Relaxed structures from a DFT study of Cr at the coincidence interface of Cu(111) with Al-terminated α-Al2O3(0001)

They can include metastable forms and reference structures, such as a clean host or a free molecule. Learned potentials proposed many of the starting structures, and made any amorphous part.

A slab (Al32CrCu94O48, net moment 5.1 μB), relaxed in r2SCAN with the first 29 atoms held:
175
Lattice="8.8491 2.1896 0 -6.3208 6.5688 0 0 0 36.88" pbc="T T F"
O 0.33 1.472 13.375
O -2.054 2.278 13.415
O 4.767 2.576 13.393
O 2.378 3.343 13.393
O -0.175 3.919 13.4
O -2.837 4.761 13.4
O 4.237 5.027 13.393
O -5.208 5.547 13.375
O 1.584 5.838 13.415
O -0.777 6.645 13.4
O -3.318 7.209 13.415
O 1.09 8.306 13.375
Al 1.89 1.812 13.943
Al 6.336 2.918 13.943
Al -1.263 5.108 13.944
Al 3.155 6.215 13.943
Cu -2.489 2.88 16.008
Cu 0.013 2.957 16.011
Cu -3.764 5.079 16.011
Cu 1.28 5.161 16.008
Cu -2.579 7.284 16.008
Cu -0.038 7.289 16.011
Cu 1.235 0.764 16.216
Cu 2.517 2.939 16.158
Cu 5.047 2.898 16.158
Cu 7.571 2.875 16.216
Cu 3.818 5.109 16.158
Cu 2.575 7.307 16.216
Cu -1.263 5.108 16.338
Cr 0.651 6.956 5.361
Al 0.028 0.052 6.24
Al 1.292 4.329 6.292
Al 5.675 5.468 6.453
O 0.749 2.821 6.727
O -1.57 3.627 6.733
O -4.299 4.478 6.713
O 2.833 4.765 6.75
O 2.007 7.24 6.732
O -1.09 1.179 6.767
O 3.312 2.297 6.792
O 5.204 3.907 6.755
O 0.201 5.562 6.759
O -2.356 6.126 6.801
O -4.746 6.916 6.761
O -0.323 7.97 6.817
Al 4.371 1.108 7.395
Al 1.862 1.84 7.683
Al 6.345 2.94 7.704
Al -1.283 5.069 7.701
Al 3.164 6.197 7.723
Al 3.751 3.668 7.912
Al -3.807 5.804 7.9
Al -0.63 2.548 7.953
Al 0.656 6.949 8.122
O 2.974 0.788 8.876
O 4.894 2.476 8.856
O -0.283 4.1 8.946
O 4.142 5.159 8.949
O -0.909 6.529 8.923
O 3.55 7.569 8.929
O 0.531 1.49 8.963
O 7.312 1.908 8.999
O 2.281 3.196 8.976
O 6.707 4.271 8.964
O -2.658 4.749 8.964
O 1.781 5.866 8.975
Al 1.257 4.377 9.899
Al 5.675 5.459 9.891
Al -6.287 6.574 9.889
Al 4.413 1.094 10.014
Al 1.879 1.863 10.319
Al 6.363 2.925 10.346
Al -1.288 5.072 10.332
Al 3.167 6.197 10.336
O -0.952 1.043 11.189
O 3.439 2.126 11.192
O 0.841 3.03 11.187
O -1.784 3.591 11.191
O 5.271 4.09 11.167
O -4.132 4.315 11.181
O 2.643 4.707 11.192
O 0.274 5.426 11.168
O -2.297 6.292 11.198
O -4.906 6.9 11.155
O 2.126 7.396 11.178
O -0.51 7.999 11.187
Al -3.791 5.838 12.243
Al 0.64 6.928 12.244
Al -0.634 2.555 12.251
Al 3.79 3.652 12.253
Al 4.433 1.1 12.514
Al 1.265 4.371 12.478
Al 5.681 5.475 12.477
Al -6.317 6.569 12.463
Cu 1.235 6.561 18.15
Cu -1.249 2.211 18.151
Cu 1.247 2.201 18.195
Cu 3.78 2.178 18.163
Cu 6.316 2.16 18.196
Cu -2.557 4.336 18.19
Cu 0.046 4.367 18.192
Cu 2.531 4.388 18.164
Cu 5.069 4.363 18.164
Cu -3.776 6.538 18.151
Cu -1.281 6.605 18.195
Cu 3.816 6.57 18.196
Cu 2.529 8.753 18.234
Cu 2.523 1.439 20.219
Cu -1.262 3.642 20.233
Cu 1.275 3.638 20.25
Cu 3.792 3.636 20.228
Cu 6.329 3.636 20.218
Cu -2.53 5.817 20.232
Cu -0.008 5.826 20.235
Cu 2.52 5.833 20.222
Cu -0.003 1.453 20.252
Cu 5.048 1.456 20.25
Cu -5.052 5.822 20.253
Cu 5.048 5.813 20.251
Cu 1.258 8.009 20.252
Cu 1.26 0.714 22.305
Cu -2.532 2.901 22.296
Cu -0.005 2.909 22.3
Cu 2.527 2.9 22.298
Cu 5.055 2.909 22.296
Cu 7.578 2.903 22.305
Cu -3.796 5.087 22.308
Cu -1.272 5.092 22.315
Cu 1.256 5.096 22.304
Cu 3.778 5.091 22.301
Cu -2.537 7.276 22.293
Cu -0.01 7.277 22.305
Cu 2.521 7.278 22.312
Cu 3.789 2.167 24.348
Cu -1.269 2.174 24.36
Cu 1.254 2.173 24.358
Cu 6.31 2.164 24.36
Cu -2.541 4.354 24.377
Cu -0.009 4.36 24.378
Cu 2.515 4.358 24.372
Cu 5.043 4.364 24.358
Cu -3.801 6.543 24.367
Cu -1.278 6.548 24.377
Cu 1.253 6.549 24.382
Cu 3.782 6.544 24.376
Cu 2.518 8.74 24.367
Cu -0.01 1.438 26.427
Cu 2.52 1.432 26.401
Cu 5.041 1.429 26.429
Cu -1.274 3.618 26.436
Cu 1.243 3.614 26.436
Cu 3.781 3.616 26.417
Cu 6.311 3.624 26.394
Cu -5.07 5.807 26.423
Cu -2.543 5.809 26.439
Cu -0.008 5.812 26.438
Cu 2.52 5.8 26.444
Cu 5.039 5.808 26.446
Cu 1.254 8.009 26.433
Cu 5.075 2.863 28.428
Cu 1.221 0.671 28.456
Cu -2.531 2.931 28.468
Cu -0.027 2.876 28.532
Cu 2.473 2.898 28.453
Cu 7.59 2.877 28.487
Cu -3.807 5.098 28.501
Cu -1.265 5.084 28.476
Cu 1.252 5.076 28.492
Cu 3.788 5.087 28.525
Cu -2.532 7.254 28.496
Cu 0.004 7.257 28.484
Cu 2.518 7.257 28.475
Cu 2.445 1.447 30.336
Cu 6.236 3.675 30.331
Cu 3.827 3.429 30.361

A slab (Al32CrCu94O48, net moment 4.8 μB), relaxed in r2SCAN with the first 29 atoms held:
175
Lattice="8.8491 2.1896 0 -6.3208 6.5688 0 0 0 36.88" pbc="T T F"
O 0.33 1.472 13.375
O -2.054 2.278 13.415
O 4.767 2.576 13.393
O 2.378 3.343 13.393
O -0.175 3.919 13.4
O -2.837 4.761 13.4
O 4.237 5.027 13.393
O -5.208 5.547 13.375
O 1.584 5.838 13.415
O -0.777 6.645 13.4
O -3.318 7.209 13.415
O 1.09 8.306 13.375
Al 1.89 1.812 13.943
Al 6.336 2.918 13.943
Al -1.263 5.108 13.944
Al 3.155 6.215 13.943
Cu -2.489 2.88 16.008
Cu 0.013 2.957 16.011
Cu -3.764 5.079 16.011
Cu 1.28 5.161 16.008
Cu -2.579 7.284 16.008
Cu -0.038 7.289 16.011
Cu 1.235 0.764 16.216
Cu 2.517 2.939 16.158
Cu 5.047 2.898 16.158
Cu 7.571 2.875 16.216
Cu 3.818 5.109 16.158
Cu 2.575 7.307 16.216
Cu -1.263 5.108 16.338
Al -3.159 3.283 6.5
Al 1.266 4.379 6.5
Al -6.319 6.568 6.5
Al -1.895 7.663 6.5
O -1.109 1.205 6.766
O 3.316 2.299 6.766
O 0.777 2.815 6.766
O -1.56 3.643 6.767
O 5.201 3.909 6.766
O -4.268 4.488 6.766
O 2.864 4.737 6.766
O 0.155 5.583 6.767
O -2.383 6.099 6.767
O -4.721 6.927 6.766
O 2.041 7.194 6.766
O -0.297 8.021 6.766
Al 1.898 1.824 7.718
Al 6.322 2.919 7.718
Al -1.263 5.108 7.72
Al 3.162 6.203 7.718
Al -0.631 2.554 7.954
Al 3.794 3.648 7.954
Al -3.791 5.838 7.954
Al 0.633 6.933 7.954
O 2.886 0.793 8.974
O 0.511 1.485 8.972
O 7.309 1.888 8.972
O 4.935 2.58 8.975
O 2.298 3.194 8.975
O -0.276 4.077 8.976
O 6.721 4.29 8.974
O -2.649 4.77 8.976
O 4.149 5.171 8.975
O 1.775 5.863 8.974
O -0.863 6.478 8.976
O 3.561 7.573 8.972
Al -3.159 3.284 9.879
Al 1.265 4.378 9.879
Al -6.319 6.568 9.873
Al -1.894 7.663 9.879
Al 1.899 1.825 10.303
Al 6.32 2.919 10.303
Al -1.263 5.108 10.305
Al 3.162 6.201 10.303
O -0.982 1.035 11.194
O 3.445 2.126 11.203
O 0.86 3.013 11.196
O -1.775 3.618 11.204
O 5.287 4.108 11.203
O -4.139 4.317 11.196
O 2.65 4.712 11.203
O 0.284 5.409 11.204
O -2.297 6.297 11.204
O -4.931 6.902 11.194
O 2.124 7.388 11.194
O -0.51 7.995 11.196
Al -0.633 2.554 12.204
Al 3.794 3.649 12.213
Al -3.79 5.84 12.204
Al 0.634 6.931 12.204
Al -6.319 6.568 12.437
Al 4.433 1.099 12.451
Al 1.267 4.37 12.451
Al 5.683 5.476 12.451
Cu -1.251 2.21 18.144
Cu -3.777 6.537 18.142
Cu 1.234 6.561 18.143
Cu 1.246 2.201 18.183
Cu 3.775 2.177 18.159
Cu 6.314 2.16 18.185
Cu -2.559 4.335 18.183
Cu 0.045 4.366 18.185
Cu 2.53 4.391 18.159
Cu 5.07 4.361 18.159
Cu -1.282 6.607 18.185
Cu 3.815 6.569 18.184
Cu 2.527 8.752 18.235
Cu 2.516 1.436 20.212
Cu -0.006 1.454 20.246
Cu 5.045 1.456 20.244
Cu -1.264 3.64 20.225
Cu 1.273 3.636 20.24
Cu 3.789 3.634 20.22
Cu 6.327 3.634 20.217
Cu -5.053 5.82 20.245
Cu -2.531 5.818 20.221
Cu -0.011 5.828 20.224
Cu 2.52 5.834 20.214
Cu 5.047 5.812 20.24
Cu 1.252 8.009 20.247
Cu 1.252 0.709 22.302
Cu -2.533 2.898 22.289
Cu -0.009 2.907 22.295
Cu 2.522 2.895 22.288
Cu 5.05 2.904 22.295
Cu 7.575 2.901 22.306
Cu -3.797 5.086 22.296
Cu -1.274 5.093 22.299
Cu 1.254 5.098 22.284
Cu 3.78 5.089 22.288
Cu -2.546 7.276 22.284
Cu -0.016 7.279 22.304
Cu 2.518 7.28 22.303
Cu 3.778 2.162 24.347
Cu 2.513 4.356 24.34
Cu -1.272 2.17 24.364
Cu 1.246 2.165 24.351
Cu 6.307 2.164 24.37
Cu -2.536 4.354 24.361
Cu -0.011 4.364 24.355
Cu 5.046 4.355 24.353
Cu -3.812 6.537 24.363
Cu 3.782 6.544 24.354
Cu -1.294 6.55 24.363
Cu 1.248 6.554 24.369
Cu 2.51 8.734 24.383
Cu -0.015 1.434 26.44
Cu 2.508 1.42 26.4
Cu 5.03 1.429 26.428
Cu -1.262 3.623 26.43
Cu 1.246 3.616 26.397
Cu 3.775 3.615 26.398
Cu 6.319 3.62 26.418
Cu -5.079 5.786 26.434
Cu -2.559 5.802 26.435
Cu -0.037 5.825 26.403
Cu 2.513 5.808 26.399
Cu 5.051 5.801 26.405
Cu 1.243 8.004 26.468
Cu 2.493 2.886 28.42
Cu 5.096 2.867 28.444
Cu 1.201 5.11 28.403
Cu 3.775 5.111 28.437
Cu 1.232 0.628 28.454
Cu -2.509 2.905 28.464
Cu -0.018 2.904 28.534
Cu 7.592 2.9 28.543
Cu -3.806 5.048 28.503
Cu -1.285 5.084 28.48
Cu -2.561 7.236 28.498
Cu 2.49 7.24 28.521
Cu -0.035 7.266 28.516
Cu 5.028 4.341 30.336
Cu 1.365 2.039 30.36
Cu 3.787 2.251 30.379
Cr 2.396 4.459 30.554

A slab (Al32Cu95O48), relaxed in r2SCAN with the first 29 atoms held:
175
Lattice="8.8491 2.1896 0 -6.3208 6.5688 0 0 0 36.88" pbc="T T F"
O 0.33 1.472 13.375
O -2.054 2.278 13.415
O 4.767 2.576 13.393
O 2.378 3.343 13.393
O -0.175 3.919 13.4
O -2.837 4.761 13.4
O 4.237 5.027 13.393
O -5.208 5.547 13.375
O 1.584 5.838 13.415
O -0.777 6.645 13.4
O -3.318 7.209 13.415
O 1.09 8.306 13.375
Al 1.89 1.812 13.943
Al 6.336 2.918 13.943
Al -1.263 5.108 13.944
Al 3.155 6.215 13.943
Cu -2.489 2.88 16.008
Cu 0.013 2.957 16.011
Cu -3.764 5.079 16.011
Cu 1.28 5.161 16.008
Cu -2.579 7.284 16.008
Cu -0.038 7.289 16.011
Cu 1.235 0.764 16.216
Cu 2.517 2.939 16.158
Cu 5.047 2.898 16.158
Cu 7.571 2.875 16.216
Cu 3.818 5.109 16.158
Cu 2.575 7.307 16.216
Cu -1.263 5.108 16.338
Al -3.159 3.283 6.5
Al 1.266 4.379 6.5
Al -6.319 6.568 6.5
Al -1.895 7.663 6.5
O -1.109 1.205 6.766
O 3.316 2.299 6.766
O 0.777 2.815 6.766
O -1.56 3.643 6.767
O 5.201 3.909 6.766
O -4.268 4.488 6.766
O 2.864 4.737 6.766
O 0.155 5.583 6.767
O -2.383 6.099 6.767
O -4.721 6.927 6.766
O 2.041 7.194 6.766
O -0.297 8.021 6.766
Al 1.898 1.824 7.717
Al 6.322 2.919 7.717
Al -1.263 5.108 7.72
Al 3.162 6.203 7.717
Al -0.631 2.554 7.954
Al 3.794 3.649 7.954
Al -3.791 5.838 7.954
Al 0.633 6.933 7.954
O 2.886 0.793 8.974
O 0.511 1.485 8.972
O 7.309 1.888 8.972
O 4.935 2.58 8.975
O 2.298 3.195 8.975
O -0.276 4.077 8.976
O 6.721 4.29 8.974
O -2.649 4.77 8.976
O 4.149 5.171 8.975
O 1.775 5.863 8.974
O -0.863 6.478 8.976
O 3.561 7.573 8.972
Al -3.159 3.284 9.879
Al 1.265 4.378 9.879
Al -6.319 6.568 9.873
Al -1.894 7.663 9.879
Al 1.899 1.825 10.303
Al 6.32 2.919 10.303
Al -1.263 5.108 10.305
Al 3.162 6.201 10.303
O -0.982 1.035 11.193
O 3.445 2.126 11.203
O 0.86 3.013 11.195
O -1.775 3.619 11.204
O 5.287 4.108 11.203
O -4.139 4.317 11.196
O 2.65 4.712 11.203
O 0.284 5.409 11.204
O -2.297 6.297 11.204
O -4.931 6.902 11.194
O 2.124 7.388 11.194
O -0.51 7.995 11.196
Al -0.633 2.554 12.204
Al 3.794 3.649 12.213
Al -3.79 5.84 12.204
Al 0.634 6.931 12.204
Al -6.319 6.568 12.437
Al 4.433 1.099 12.451
Al 1.267 4.37 12.451
Al 5.683 5.476 12.451
Cu -1.251 2.21 18.143
Cu -3.777 6.537 18.142
Cu 1.235 6.561 18.143
Cu 1.247 2.201 18.184
Cu 3.776 2.177 18.159
Cu 6.315 2.16 18.185
Cu -2.558 4.335 18.183
Cu 0.046 4.367 18.185
Cu 2.531 4.391 18.159
Cu 5.07 4.361 18.159
Cu -1.281 6.607 18.186
Cu 3.815 6.569 18.184
Cu 2.527 8.753 18.236
Cu 2.518 1.436 20.213
Cu -0.006 1.455 20.246
Cu 5.046 1.456 20.244
Cu -1.263 3.641 20.224
Cu 1.273 3.637 20.241
Cu 3.79 3.635 20.22
Cu 6.328 3.634 20.215
Cu -5.053 5.821 20.246
Cu -2.531 5.818 20.222
Cu -0.01 5.828 20.225
Cu 2.521 5.835 20.215
Cu 5.047 5.813 20.24
Cu 1.253 8.009 20.247
Cu 1.253 0.71 22.302
Cu -2.533 2.899 22.286
Cu -0.008 2.91 22.295
Cu 2.522 2.897 22.288
Cu 5.052 2.905 22.294
Cu 7.577 2.901 22.305
Cu -3.798 5.087 22.297
Cu -1.274 5.093 22.299
Cu 1.254 5.1 22.287
Cu 3.78 5.091 22.29
Cu -2.544 7.275 22.285
Cu -0.015 7.279 22.305
Cu 2.518 7.281 22.306
Cu 3.78 2.163 24.342
Cu 2.513 4.361 24.344
Cu -1.271 2.171 24.36
Cu 1.247 2.169 24.351
Cu 6.309 2.166 24.367
Cu -2.539 4.353 24.357
Cu -0.011 4.368 24.359
Cu 5.047 4.357 24.35
Cu -3.813 6.538 24.363
Cu -1.289 6.548 24.367
Cu 3.778 6.546 24.36
Cu 1.247 6.555 24.377
Cu 2.511 8.735 24.383
Cu -0.012 1.433 26.437
Cu 2.508 1.421 26.395
Cu 5.033 1.431 26.42
Cu -1.271 3.623 26.421
Cu 1.245 3.625 26.401
Cu 3.778 3.617 26.393
Cu 6.319 3.624 26.414
Cu -5.079 5.795 26.443
Cu -2.556 5.8 26.423
Cu -0.027 5.82 26.428
Cu 2.505 5.809 26.416
Cu 5.045 5.803 26.406
Cu 1.241 8.009 26.466
Cu 2.498 2.87 28.395
Cu 5.099 2.865 28.439
Cu 3.773 5.127 28.436
Cu 1.237 0.648 28.486
Cu -2.521 2.903 28.47
Cu -0.038 2.902 28.494
Cu 7.589 2.903 28.54
Cu -3.805 5.058 28.494
Cu -1.288 5.079 28.473
Cu 1.212 5.099 28.475
Cu -2.55 7.226 28.476
Cu -0.034 7.267 28.511
Cu 2.49 7.257 28.509
Cu 4.994 4.33 30.334
Cu 1.325 2.168 30.352
Cu 3.777 2.204 30.357
Cu 2.54 4.298 30.355

A slab (Al32CrCu95O48, net moment 4.8 μB), relaxed in r2SCAN with the first 29 atoms held:
176
Lattice="8.8491 2.1896 0 -6.3208 6.5688 0 0 0 36.88" pbc="T T F"
O 0.33 1.472 13.375
O -2.054 2.278 13.415
O 4.767 2.576 13.393
O 2.378 3.343 13.393
O -0.175 3.919 13.4
O -2.837 4.761 13.4
O 4.237 5.027 13.393
O -5.208 5.547 13.375
O 1.584 5.838 13.415
O -0.777 6.645 13.4
O -3.318 7.209 13.415
O 1.09 8.306 13.375
Al 1.89 1.812 13.943
Al 6.336 2.918 13.943
Al -1.263 5.108 13.944
Al 3.155 6.215 13.943
Cu -2.489 2.88 16.008
Cu 0.013 2.957 16.011
Cu -3.764 5.079 16.011
Cu 1.28 5.161 16.008
Cu -2.579 7.284 16.008
Cu -0.038 7.289 16.011
Cu 1.235 0.764 16.216
Cu 2.517 2.939 16.158
Cu 5.047 2.898 16.158
Cu 7.571 2.875 16.216
Cu 3.818 5.109 16.158
Cu 2.575 7.307 16.216
Cu -1.263 5.108 16.338
Al -3.159 3.283 6.5
Al 1.266 4.379 6.5
Al -6.319 6.568 6.5
Al -1.895 7.663 6.5
O -1.109 1.205 6.766
O 3.316 2.299 6.766
O 0.777 2.815 6.766
O -1.56 3.643 6.767
O 5.201 3.909 6.766
O -4.268 4.489 6.766
O 2.864 4.737 6.766
O 0.155 5.583 6.767
O -2.383 6.099 6.767
O -4.721 6.927 6.766
O 2.041 7.194 6.766
O -0.297 8.021 6.766
Al 1.898 1.824 7.718
Al 6.322 2.919 7.718
Al -1.263 5.108 7.72
Al 3.162 6.203 7.718
Al -0.631 2.554 7.954
Al 3.794 3.649 7.954
Al -3.791 5.838 7.954
Al 0.633 6.933 7.954
O 2.886 0.793 8.974
O 0.511 1.485 8.972
O 7.309 1.888 8.972
O 4.935 2.58 8.975
O 2.298 3.195 8.975
O -0.276 4.077 8.976
O 6.721 4.29 8.974
O -2.649 4.77 8.976
O 4.149 5.171 8.975
O 1.775 5.863 8.974
O -0.863 6.478 8.976
O 3.561 7.573 8.972
Al -3.159 3.284 9.879
Al 1.265 4.378 9.879
Al -6.319 6.568 9.873
Al -1.894 7.663 9.879
Al 1.899 1.825 10.303
Al 6.32 2.919 10.303
Al -1.263 5.108 10.306
Al 3.162 6.201 10.303
O -0.982 1.035 11.194
O 3.445 2.126 11.203
O 0.86 3.013 11.196
O -1.775 3.619 11.204
O 5.287 4.108 11.203
O -4.139 4.317 11.196
O 2.65 4.712 11.203
O 0.284 5.409 11.204
O -2.297 6.297 11.204
O -4.931 6.902 11.194
O 2.124 7.388 11.194
O -0.51 7.995 11.196
Al -0.633 2.554 12.204
Al 3.794 3.649 12.213
Al -3.79 5.84 12.204
Al 0.635 6.931 12.204
Al -6.319 6.568 12.437
Al 4.432 1.099 12.451
Al 1.267 4.37 12.451
Al 5.683 5.476 12.451
Cu -1.249 2.213 18.144
Cu -3.774 6.537 18.142
Cu 1.234 6.561 18.143
Cu 1.249 2.202 18.185
Cu 3.778 2.177 18.157
Cu 6.316 2.162 18.185
Cu -2.557 4.337 18.186
Cu 0.048 4.367 18.186
Cu 2.532 4.391 18.158
Cu 5.071 4.362 18.158
Cu -1.28 6.607 18.188
Cu 3.816 6.569 18.185
Cu 2.529 8.754 18.234
Cu 2.525 1.436 20.211
Cu -0.001 1.457 20.245
Cu 5.048 1.458 20.243
Cu -1.26 3.645 20.229
Cu 1.276 3.638 20.242
Cu 3.792 3.637 20.217
Cu 6.331 3.64 20.213
Cu -5.049 5.822 20.244
Cu -2.526 5.819 20.229
Cu -0.009 5.827 20.231
Cu 2.519 5.834 20.213
Cu 5.05 5.815 20.242
Cu 1.256 8.011 20.244
Cu 1.264 0.714 22.296
Cu -2.528 2.908 22.293
Cu -0.002 2.913 22.301
Cu 2.531 2.895 22.285
Cu 5.056 2.913 22.286
Cu 7.579 2.909 22.296
Cu -3.791 5.088 22.301
Cu -1.269 5.093 22.322
Cu 1.254 5.096 22.294
Cu 3.778 5.092 22.285
Cu -2.532 7.276 22.293
Cu -0.012 7.281 22.301
Cu 2.521 7.279 22.296
Cu 3.798 2.167 24.342
Cu 2.511 4.351 24.343
Cu 5.045 4.374 24.343
Cu 2.52 8.74 24.345
Cu -1.268 2.182 24.362
Cu 1.26 2.175 24.352
Cu 6.308 2.172 24.352
Cu -2.534 4.36 24.394
Cu -0.009 4.363 24.394
Cu -3.794 6.543 24.361
Cu -1.274 6.548 24.394
Cu 1.246 6.548 24.362
Cu 3.786 6.545 24.352
Cu -0.002 1.442 26.4
Cu 2.535 1.437 26.387
Cu 5.051 1.424 26.445
Cu 1.244 3.625 26.445
Cu 3.783 3.623 26.38
Cu 6.3 3.636 26.388
Cu -5.065 5.804 26.398
Cu 2.513 5.797 26.386
Cu 5.053 5.822 26.445
Cu 1.246 8.006 26.399
Cu -1.271 3.616 26.475
Cu -2.547 5.814 26.474
Cu -0.004 5.821 26.474
Cu 1.264 0.692 28.406
Cu 2.502 2.912 28.428
Cu 5.035 2.864 28.427
Cu 7.578 2.902 28.406
Cu 3.81 5.081 28.426
Cu 2.508 7.264 28.405
Cu -2.531 2.894 28.541
Cu -1.274 5.079 28.502
Cu 1.247 5.083 28.54
Cu -2.538 7.26 28.54
Cu -0.005 2.872 28.562
Cu -3.82 5.085 28.562
Cu 0.005 7.282 28.563
Cu 2.308 1.558 30.354
Cu 6.305 3.371 30.353
Cu 3.783 3.619 30.364
Cu 2.735 5.927 30.353
Cr 2.52 8.727 30.523

A slab (Al32CrCu95O48, net moment 4.8 μB), relaxed in r2SCAN with the first 29 atoms held:
176
Lattice="8.8491 2.1896 0 -6.3208 6.5688 0 0 0 36.88" pbc="T T F"
O 0.33 1.472 13.375
O -2.054 2.278 13.415
O 4.767 2.576 13.393
O 2.378 3.343 13.393
O -0.175 3.919 13.4
O -2.837 4.761 13.4
O 4.237 5.027 13.393
O -5.208 5.547 13.375
O 1.584 5.838 13.415
O -0.777 6.645 13.4
O -3.318 7.209 13.415
O 1.09 8.306 13.375
Al 1.89 1.812 13.943
Al 6.336 2.918 13.943
Al -1.263 5.108 13.944
Al 3.155 6.215 13.943
Cu -2.489 2.88 16.008
Cu 0.013 2.957 16.011
Cu -3.764 5.079 16.011
Cu 1.28 5.161 16.008
Cu -2.579 7.284 16.008
Cu -0.038 7.289 16.011
Cu 1.235 0.764 16.216
Cu 2.517 2.939 16.158
Cu 5.047 2.898 16.158
Cu 7.571 2.875 16.216
Cu 3.818 5.109 16.158
Cu 2.575 7.307 16.216
Cu -1.263 5.108 16.338
Al -3.159 3.283 6.5
Al 1.266 4.379 6.5
Al -6.319 6.568 6.501
Al -1.895 7.663 6.5
O -1.109 1.205 6.766
O 3.316 2.3 6.766
O 0.777 2.815 6.766
O -1.56 3.643 6.768
O 5.201 3.909 6.766
O -4.268 4.489 6.767
O 2.865 4.737 6.766
O 0.155 5.583 6.768
O -2.383 6.099 6.767
O -4.72 6.927 6.766
O 2.041 7.194 6.766
O -0.297 8.021 6.767
Al 1.898 1.824 7.718
Al 6.322 2.919 7.718
Al -1.263 5.108 7.72
Al 3.162 6.203 7.718
Al -0.631 2.554 7.954
Al 3.794 3.649 7.955
Al -3.791 5.838 7.955
Al 0.633 6.933 7.955
O 2.886 0.793 8.974
O 0.511 1.485 8.972
O 7.309 1.888 8.972
O 4.935 2.58 8.975
O 2.298 3.195 8.975
O -0.276 4.077 8.976
O 6.721 4.29 8.974
O -2.649 4.77 8.976
O 4.149 5.171 8.975
O 1.775 5.863 8.974
O -0.863 6.478 8.976
O 3.561 7.573 8.972
Al -3.159 3.284 9.879
Al 1.265 4.378 9.879
Al -6.319 6.568 9.873
Al -1.894 7.663 9.879
Al 1.899 1.825 10.303
Al 6.321 2.919 10.303
Al -1.263 5.108 10.306
Al 3.162 6.201 10.303
O -0.981 1.035 11.194
O 3.445 2.126 11.204
O 0.86 3.013 11.196
O -1.775 3.619 11.204
O 5.287 4.108 11.203
O -4.139 4.317 11.196
O 2.65 4.712 11.203
O 0.284 5.409 11.204
O -2.297 6.297 11.204
O -4.931 6.902 11.194
O 2.124 7.389 11.194
O -0.51 7.995 11.196
Al -0.633 2.554 12.204
Al 3.794 3.649 12.213
Al -3.79 5.84 12.204
Al 0.635 6.931 12.204
Al -6.319 6.568 12.437
Al 4.432 1.099 12.451
Al 1.267 4.37 12.451
Al 5.683 5.476 12.451
Cu -1.25 2.21 18.144
Cu -3.775 6.538 18.141
Cu 1.236 6.561 18.143
Cu 1.248 2.201 18.186
Cu 3.777 2.177 18.158
Cu 6.316 2.161 18.184
Cu -2.558 4.336 18.184
Cu 0.047 4.366 18.185
Cu 2.532 4.391 18.159
Cu 5.071 4.361 18.16
Cu -1.28 6.607 18.186
Cu 3.816 6.57 18.186
Cu 2.529 8.753 18.233
Cu 2.523 1.437 20.214
Cu -0.003 1.453 20.245
Cu 5.047 1.457 20.243
Cu -1.262 3.64 20.225
Cu 1.275 3.637 20.242
Cu 3.791 3.636 20.222
Cu 6.33 3.635 20.216
Cu -5.049 5.823 20.246
Cu -2.529 5.82 20.223
Cu -0.007 5.826 20.225
Cu 2.522 5.833 20.216
Cu 5.05 5.813 20.243
Cu 1.257 8.01 20.243
Cu 1.261 0.714 22.303
Cu -2.53 2.899 22.294
Cu -0.005 2.905 22.293
Cu 2.525 2.898 22.292
Cu 5.053 2.908 22.293
Cu 7.58 2.901 22.305
Cu -3.792 5.088 22.298
Cu -1.271 5.091 22.299
Cu 1.259 5.096 22.291
Cu 3.782 5.09 22.295
Cu -2.538 7.277 22.292
Cu -0.011 7.278 22.293
Cu 2.524 7.282 22.299
Cu -1.266 2.17 24.367
Cu 1.252 2.17 24.364
Cu 3.784 2.17 24.35
Cu 6.312 2.165 24.356
Cu -2.536 4.352 24.367
Cu -0.007 4.357 24.353
Cu 2.517 4.356 24.36
Cu 5.045 4.36 24.358
Cu -3.803 6.541 24.367
Cu -1.278 6.546 24.362
Cu 3.785 6.549 24.36
Cu 1.253 6.554 24.358
Cu 2.524 8.739 24.371
Cu -0.015 1.428 26.45
Cu 2.516 1.429 26.407
Cu 5.043 1.428 26.412
Cu -1.262 3.627 26.427
Cu 1.244 3.615 26.425
Cu 3.778 3.62 26.423
Cu 6.315 3.62 26.403
Cu -5.069 5.805 26.444
Cu -2.543 5.801 26.427
Cu -0.009 5.805 26.402
Cu 2.513 5.812 26.41
Cu 5.039 5.815 26.426
Cu 1.262 8.009 26.431
Cu -2.516 2.938 28.436
Cu 5.065 2.87 28.438
Cu 0.029 7.225 28.445
Cu 1.226 0.684 28.494
Cu -0.039 2.869 28.532
Cu 2.463 2.902 28.461
Cu 7.573 2.873 28.549
Cu -3.809 5.095 28.523
Cu -1.275 5.089 28.502
Cu 1.214 5.059 28.462
Cu 3.818 5.096 28.477
Cu -2.541 7.232 28.465
Cu 2.517 7.269 28.51
Cu 2.554 1.464 30.373
Cu 3.754 3.587 30.432
Cu 6.179 3.762 30.374
Cu 2.486 5.675 30.351
Cr 5.171 1.35 30.591
